Relaxed surfaces of ZrTi4N (C2/c)

Miller indices refer to the conventional cell with roughly a = 13.4 Å, b = 5.2 Å, c = 5.7 Å, beta = 105.6°. A slab's termination, or an adsorbate's site, needn't be the most stable one. Unless it was free, the lattice is the bulk crystal's, which may come from another functional.

A (20-1) slab (8 N, 32 Ti and 8 Zr atoms), relaxed in r2SCAN:
48
Lattice="5.2235 0 0 0 15.0955 0 0 0 24.7326" pbc="T T F"
N 1.241 6.78 7.87
Zr 0.448 2.245 8.492
Ti 0.416 5.279 8.726
Ti 0.37 8.213 8.738
Zr 3.124 9.911 8.671
Ti 2.918 6.656 8.769
Ti 0.471 14.175 8.803
Ti 2.808 0.736 8.882
Ti 3.085 3.672 8.927
Ti 0.591 11.264 8.909
Ti 3.01 12.867 8.903
N 3.927 5.252 9.919
N 1.298 12.795 10.017
Zr 4.703 0.784 11.008
Ti 4.782 6.736 11.043
Ti 2.059 2.29 11.114
Ti 4.86 3.85 11.125
Ti 2.219 5.166 11.096
Zr 2.103 8.372 11.09
Ti 4.832 12.705 11.148
Ti 2.135 14.298 11.107
Ti 4.724 9.83 11.174
Ti 2.262 11.413 11.202
N 1.296 3.784 12.335
N 3.927 11.311 12.397
Ti 2.961 3.682 13.531
Ti 3.089 0.797 13.626
Ti 0.391 2.39 13.585
Ti 0.5 5.265 13.558
Zr 3.12 6.723 13.643
Ti 3.005 9.929 13.636
Ti 0.363 11.246 13.607
Ti 3.164 12.805 13.619
Ti 0.442 8.359 13.689
Zr 0.52 14.311 13.724
N 3.925 2.301 14.715
N 1.297 9.844 14.813
Ti 2.214 2.228 15.83
Ti 4.633 3.831 15.823
Ti 2.139 11.424 15.806
Ti 4.752 0.921 15.929
Ti 2.415 14.359 15.851
Ti 4.853 6.883 15.995
Ti 2.306 8.439 15.964
Ti 4.807 9.817 16.007
Zr 2.099 5.184 16.062
Zr 4.775 12.851 16.24
N 3.982 8.316 16.862

A (20-1) slab with OH added as an adsorbate (1 H, 16 N, 1 O, 64 Ti and 16 Zr atoms), relaxed in r2SCAN with the first 50 atoms held:
98
Lattice="10.4471 0 0 0 15.0955 0 0 0 24.7326" pbc="T T F"
N 1.241 6.78 6.62
N 6.465 6.78 6.62
Zr 0.448 2.245 7.242
Zr 5.672 2.245 7.242
Zr 3.124 9.911 7.421
Zr 8.348 9.911 7.421
Ti 0.416 5.279 7.476
Ti 5.64 5.279 7.476
Ti 2.918 6.656 7.519
Ti 8.141 6.656 7.519
Ti 0.37 8.213 7.488
Ti 5.594 8.213 7.488
Ti 2.808 0.736 7.632
Ti 8.032 0.736 7.632
Ti 0.471 14.175 7.553
Ti 5.695 14.175 7.553
Ti 3.085 3.672 7.677
Ti 8.308 3.672 7.677
Ti 0.591 11.264 7.659
Ti 5.814 11.264 7.659
Ti 3.01 12.867 7.653
Ti 8.233 12.867 7.653
N 3.927 5.252 8.669
N 9.15 5.252 8.669
N 1.298 12.795 8.767
N 6.522 12.795 8.767
Zr 4.703 0.784 9.758
Zr 9.927 0.784 9.758
Ti 2.219 5.166 9.846
Ti 7.442 5.166 9.846
Ti 4.782 6.736 9.793
Ti 10.005 6.736 9.793
Zr 2.103 8.372 9.84
Zr 7.327 8.372 9.84
Ti 2.059 2.29 9.864
Ti 7.283 2.29 9.864
Ti 4.86 3.85 9.875
Ti 10.084 3.85 9.875
Ti 4.724 9.83 9.924
Ti 9.947 9.83 9.924
Ti 4.832 12.705 9.898
Ti 10.056 12.705 9.898
Ti 2.135 14.298 9.857
Ti 7.358 14.298 9.857
Ti 2.262 11.413 9.952
Ti 7.486 11.413 9.952
N 1.296 3.784 11.085
N 6.52 3.784 11.085
N 3.927 11.311 11.147
N 9.151 11.311 11.147
Ti 0.383 2.395 12.338
Ti 2.942 3.692 12.279
Ti 8.183 3.692 12.273
Ti 0.471 5.262 12.286
Ti 5.733 5.268 12.277
Ti 5.606 11.294 12.33
Ti 3.107 0.802 12.399
Ti 8.33 0.795 12.376
Ti 5.608 2.409 12.358
Zr 3.097 6.741 12.382
Ti 0.451 8.347 12.417
Ti 5.648 8.421 12.443
Ti 3.057 9.861 12.377
Ti 8.226 9.95 12.396
Ti 0.382 11.234 12.351
Ti 3.181 12.773 12.417
Ti 8.404 12.823 12.374
Zr 5.744 14.356 12.426
Zr 8.309 6.742 12.464
Zr 0.552 14.314 12.485
N 3.925 2.332 13.497
N 9.134 2.313 13.462
N 3.946 8.384 13.628
N 1.331 9.846 13.558
N 6.555 9.883 13.555
Ti 2.188 2.234 14.569
Ti 7.441 2.234 14.587
Ti 4.575 3.927 14.567
Ti 9.829 3.863 14.558
Ti 5.032 6.825 14.563
Ti 2.071 11.404 14.635
Ti 7.337 11.471 14.579
Ti 2.42 14.351 14.623
Ti 7.57 14.391 14.609
Ti 4.762 0.954 14.718
Ti 9.983 0.954 14.684
Ti 2.256 8.489 14.681
Ti 4.893 9.829 14.685
Ti 9.99 9.849 14.704
Ti 10.148 6.932 14.769
Ti 7.492 8.491 14.808
Zr 7.256 5.127 14.886
Zr 2.015 5.17 14.87
Zr 10.017 12.842 14.962
Zr 4.939 13.073 15.022
N 9.223 8.345 15.615
O 3.181 10.093 15.861
H 3.115 10.123 16.822

A (20-1) slab with OH added as an adsorbate (1 H, 16 N, 1 O, 64 Ti and 16 Zr atoms), relaxed in r2SCAN with the first 50 atoms held:
98
Lattice="10.4471 0 0 0 15.0955 0 0 0 24.7326" pbc="T T F"
N 1.241 6.78 6.62
N 6.465 6.78 6.62
Zr 0.448 2.245 7.242
Zr 5.672 2.245 7.242
Zr 3.124 9.911 7.421
Zr 8.348 9.911 7.421
Ti 0.416 5.279 7.476
Ti 5.64 5.279 7.476
Ti 2.918 6.656 7.519
Ti 8.141 6.656 7.519
Ti 0.37 8.213 7.488
Ti 5.594 8.213 7.488
Ti 2.808 0.736 7.632
Ti 8.032 0.736 7.632
Ti 0.471 14.175 7.553
Ti 5.695 14.175 7.553
Ti 3.085 3.672 7.677
Ti 8.308 3.672 7.677
Ti 0.591 11.264 7.659
Ti 5.814 11.264 7.659
Ti 3.01 12.867 7.653
Ti 8.233 12.867 7.653
N 3.927 5.252 8.669
N 9.15 5.252 8.669
N 1.298 12.795 8.767
N 6.522 12.795 8.767
Zr 4.703 0.784 9.758
Zr 9.927 0.784 9.758
Ti 2.219 5.166 9.846
Ti 7.442 5.166 9.846
Ti 4.782 6.736 9.793
Ti 10.005 6.736 9.793
Zr 2.103 8.372 9.84
Zr 7.327 8.372 9.84
Ti 2.059 2.29 9.864
Ti 7.283 2.29 9.864
Ti 4.86 3.85 9.875
Ti 10.084 3.85 9.875
Ti 4.724 9.83 9.924
Ti 9.947 9.83 9.924
Ti 4.832 12.705 9.898
Ti 10.056 12.705 9.898
Ti 2.135 14.298 9.857
Ti 7.358 14.298 9.857
Ti 2.262 11.413 9.952
Ti 7.486 11.413 9.952
N 1.296 3.784 11.085
N 6.52 3.784 11.085
N 3.927 11.311 11.147
N 9.151 11.311 11.147
Ti 0.409 2.394 12.345
Ti 5.623 2.392 12.335
Ti 2.967 3.679 12.283
Ti 8.186 3.672 12.277
Ti 0.515 5.281 12.299
Ti 5.735 5.269 12.305
Ti 8.36 12.802 12.349
Ti 3.063 0.795 12.4
Ti 8.318 0.791 12.389
Zr 3.142 6.72 12.388
Zr 8.36 6.706 12.396
Ti 5.671 8.349 12.437
Ti 0.442 8.35 12.437
Ti 3.011 9.93 12.392
Ti 8.235 9.931 12.397
Ti 0.363 11.226 12.351
Ti 5.583 11.237 12.365
Ti 3.157 12.823 12.375
Zr 5.757 14.31 12.446
Zr 0.527 14.294 12.474
N 3.934 2.3 13.467
N 9.164 2.289 13.475
N 1.305 9.831 13.558
N 6.526 9.826 13.56
Ti 9.857 3.871 14.528
Ti 4.808 0.888 14.624
Ti 2.262 2.208 14.633
Ti 7.473 2.207 14.598
Ti 4.648 3.825 14.584
Ti 2.1 11.434 14.558
Ti 7.319 11.405 14.584
Ti 7.63 14.364 14.609
Ti 10.064 0.928 14.691
Ti 2.306 8.432 14.714
Ti 7.529 8.422 14.72
Ti 4.811 9.797 14.746
Ti 2.35 14.407 14.702
Zr 2.101 5.172 14.799
Zr 7.32 5.165 14.81
Ti 4.859 6.871 14.758
Ti 10.075 6.875 14.762
Ti 10.036 9.797 14.753
Zr 9.915 12.762 14.895
Zr 4.766 12.851 14.942
N 3.976 8.299 15.614
N 9.2 8.302 15.624
O 1.308 0.751 15.852
H 1.366 0.86 16.809

A (20-1) slab (16 N, 64 Ti and 16 Zr atoms), relaxed in r2SCAN with the first 50 atoms held:
96
Lattice="10.4471 0 0 0 15.0955 0 0 0 24.7326" pbc="T T F"
N 1.241 6.78 6.62
N 6.465 6.78 6.62
Zr 0.448 2.245 7.242
Zr 5.672 2.245 7.242
Zr 3.124 9.911 7.421
Zr 8.348 9.911 7.421
Ti 0.416 5.279 7.476
Ti 5.64 5.279 7.476
Ti 2.918 6.656 7.519
Ti 8.141 6.656 7.519
Ti 0.37 8.213 7.488
Ti 5.594 8.213 7.488
Ti 2.808 0.736 7.632
Ti 8.032 0.736 7.632
Ti 0.471 14.175 7.553
Ti 5.695 14.175 7.553
Ti 3.085 3.672 7.677
Ti 8.308 3.672 7.677
Ti 0.591 11.264 7.659
Ti 5.814 11.264 7.659
Ti 3.01 12.867 7.653
Ti 8.233 12.867 7.653
N 3.927 5.252 8.669
N 9.15 5.252 8.669
N 1.298 12.795 8.767
N 6.522 12.795 8.767
Zr 4.703 0.784 9.758
Zr 9.927 0.784 9.758
Ti 2.219 5.166 9.846
Ti 7.442 5.166 9.846
Ti 4.782 6.736 9.793
Ti 10.005 6.736 9.793
Zr 2.103 8.372 9.84
Zr 7.327 8.372 9.84
Ti 2.059 2.29 9.864
Ti 7.283 2.29 9.864
Ti 4.86 3.85 9.875
Ti 10.084 3.85 9.875
Ti 4.724 9.83 9.924
Ti 9.947 9.83 9.924
Ti 4.832 12.705 9.898
Ti 10.056 12.705 9.898
Ti 2.135 14.298 9.857
Ti 7.358 14.298 9.857
Ti 2.262 11.413 9.952
Ti 7.486 11.413 9.952
N 1.296 3.784 11.085
N 6.52 3.784 11.085
N 3.927 11.311 11.147
N 9.151 11.311 11.147
Ti 0.386 2.397 12.335
Ti 2.948 3.701 12.274
Ti 8.181 3.695 12.272
Ti 0.483 5.265 12.289
Ti 5.735 5.276 12.28
Ti 0.372 11.235 12.349
Ti 5.615 11.269 12.317
Ti 3.164 12.802 12.35
Ti 3.076 0.827 12.383
Ti 8.297 0.815 12.378
Ti 5.612 2.407 12.351
Zr 3.093 6.737 12.391
Zr 8.325 6.724 12.438
Ti 0.439 8.366 12.417
Ti 5.636 8.405 12.443
Ti 3.074 9.897 12.428
Ti 8.249 9.946 12.403
Ti 8.385 12.813 12.351
Zr 0.497 14.303 12.515
Zr 5.705 14.295 12.537
N 3.925 2.344 13.479
N 9.14 2.32 13.461
N 6.574 9.852 13.546
N 3.944 8.392 13.633
N 1.337 9.861 13.556
Ti 2.219 2.248 14.585
Ti 7.445 2.247 14.588
Ti 4.592 3.92 14.58
Ti 9.834 3.86 14.562
Ti 4.994 6.84 14.595
Ti 2.005 11.467 14.634
Ti 7.292 11.47 14.576
Ti 2.49 14.348 14.563
Ti 7.694 14.373 14.58
Ti 4.759 0.957 14.67
Ti 9.987 0.954 14.677
Ti 10.143 6.906 14.744
Ti 2.254 8.507 14.685
Ti 4.957 9.791 14.726
Ti 7.528 8.459 14.795
Ti 10.037 9.811 14.755
Zr 7.26 5.148 14.876
Zr 2.033 5.16 14.869
Zr 4.661 12.674 14.987
Zr 9.919 12.753 15.006
N 9.239 8.307 15.631
